Relaxed crystal structures

Al2ZrO5 (C2/c), relaxed in r2SCAN:
{"group": "C2/c", "cell": {"a": 9.591, "b": 5.159, "c": 7.076, "beta": 110.62}, "sites": [["Zr", "4a", 0, 0, 0], ["Al", "8f", 0.1295, 0.5071, 0.2133], ["O", "8f", 0.1995, 0.8288, 0.1719], ["O", "8f", 0.0826, 0.6418, 0.4407], ["O", "4e", 0, 0.2202, 0.25]]}

Al2ZrO5 (Pmmn), relaxed in r2SCAN:
{"group": "Pmmn", "origin": 2, "cell": {"a": 11.291, "b": 3.159, "c": 4.783}, "sites": [["Zr", "2b", 0.25, 0.75, 0.8822], ["Al", "4f", 0.4038, 0.25, 0.4151], ["O", "2a", 0.25, 0.25, 0.5686], ["O", "4f", 0.5748, 0.25, 0.4088], ["O", "4f", 0.3602, 0.25, 0.0627]]}

Al2ZrO5 (Cmcm), relaxed in r2SCAN:
{"group": "Cmcm", "cell": {"a": 2.897, "b": 9.322, "c": 11.29}, "sites": [["Zr", "4c", 0, 0.9406, 0.25], ["Al", "8f", 0, 0.1943, 0.4062], ["O", "4c", 0, 0.275, 0.25], ["O", "8f", 0, 0.1787, 0.5699], ["O", "8f", 0, 0.5593, 0.3611]]}

Al2ZrO5 (C2/c), relaxed in r2SCAN:
{"group": "C2/c", "cell": {"a": 7.088, "b": 8.294, "c": 7.026, "beta": 117.7}, "sites": [["Zr", "4e", 0, 0.1921, 0.25], ["Al", "4e", 0, 0.8483, 0.25], ["Al", "4b", 0, 0.5, 0], ["O", "4e", 0, 0.439, 0.25], ["O", "8f", 0.1991, 0.0016, 0.8591], ["O", "8f", 0.4711, 0.2373, 0.4472]]}

Al2ZrO5 (P-1), relaxed in r2SCAN:
{"group": "P-1", "cell": {"a": 5.389, "b": 5.412, "c": 7.068, "alpha": 107.86, "beta": 107.97, "gamma": 97.93}, "sites": [["Zr", "2i", 0.8564, 0.2403, 0.2618], ["Al", "2i", 0.1231, 0.8154, 0.2394], ["Al", "1e", 0.5, 0.5, 0], ["Al", "1h", 0.5, 0.5, 0.5], ["O", "2i", 0.5578, 0.4356, 0.249], ["O", "2i", 0.2198, 0.1652, 0.8477], ["O", "2i", 0.7574, 0.8363, 0.6262], ["O", "2i", 0.1706, 0.6363, 0.4154], ["O", "2i", 0.2265, 0.6972, 0.0231]]}

Al2ZrO5 (Pbam), relaxed in r2SCAN:
{"group": "Pbam", "cell": {"a": 7.962, "b": 8.18, "c": 3.129}, "sites": [["Zr", "2a", 0, 0, 0], ["Al", "4h", 0.1369, 0.3445, 0.5], ["O", "4h", 0.3495, 0.4201, 0.5], ["O", "2d", 0, 0.5, 0.5], ["O", "4g", 0.122, 0.2309, 0]]}

Y3Al5O12 (Pm), relaxed in r2SCAN:
{"group": "Pm", "cell": {"a": 5.305, "b": 7.38, "c": 5.107, "beta": 93.93}, "sites": [["Al", "1a", 0.03, 0, 0.01], ["Y", "1a", 0.5687, 0, 0.5158], ["Y", "1b", 0.9357, 0.5, 0.0083], ["Y", "1b", 0.45, 0.5, 0.4832], ["Al", "2c", 0.0137, 0.2451, 0.4948], ["Al", "2c", 0.4692, 0.2494, 0.0083], ["O", "1a", 0.3959, 0, 0.0678], ["O", "1a", 0.9826, 0, 0.3599], ["O", "1b", 0.5226, 0.5, 0.9203], ["O", "1b", 0.0072, 0.5, 0.5839], ["O", "2c", 0.3281, 0.2186, 0.6765], ["O", "2c", 0.8504, 0.176, 0.8113], ["O", "2c", 0.6989, 0.2817, 0.2962], ["O", "2c", 0.2011, 0.3068, 0.202]]}

Al2ZrO5 (P-1), relaxed in r2SCAN:
{"group": "P-1", "cell": {"a": 5.178, "b": 5.34, "c": 7.415, "alpha": 76.69, "beta": 74.77, "gamma": 72.91}, "sites": [["Al", "2i", 0.0173, 0.2667, 0.4338], ["Al", "2i", 0.4356, 0.2404, 0.6938], ["Zr", "2i", 0.1853, 0.689, 0.0004], ["O", "2i", 0.0264, 0.3764, 0.1801], ["O", "2i", 0.2038, 0.0608, 0.8599], ["O", "2i", 0.2364, 0.4024, 0.5225], ["O", "2i", 0.2362, 0.9244, 0.4199], ["O", "2i", 0.497, 0.5906, 0.1481]]}
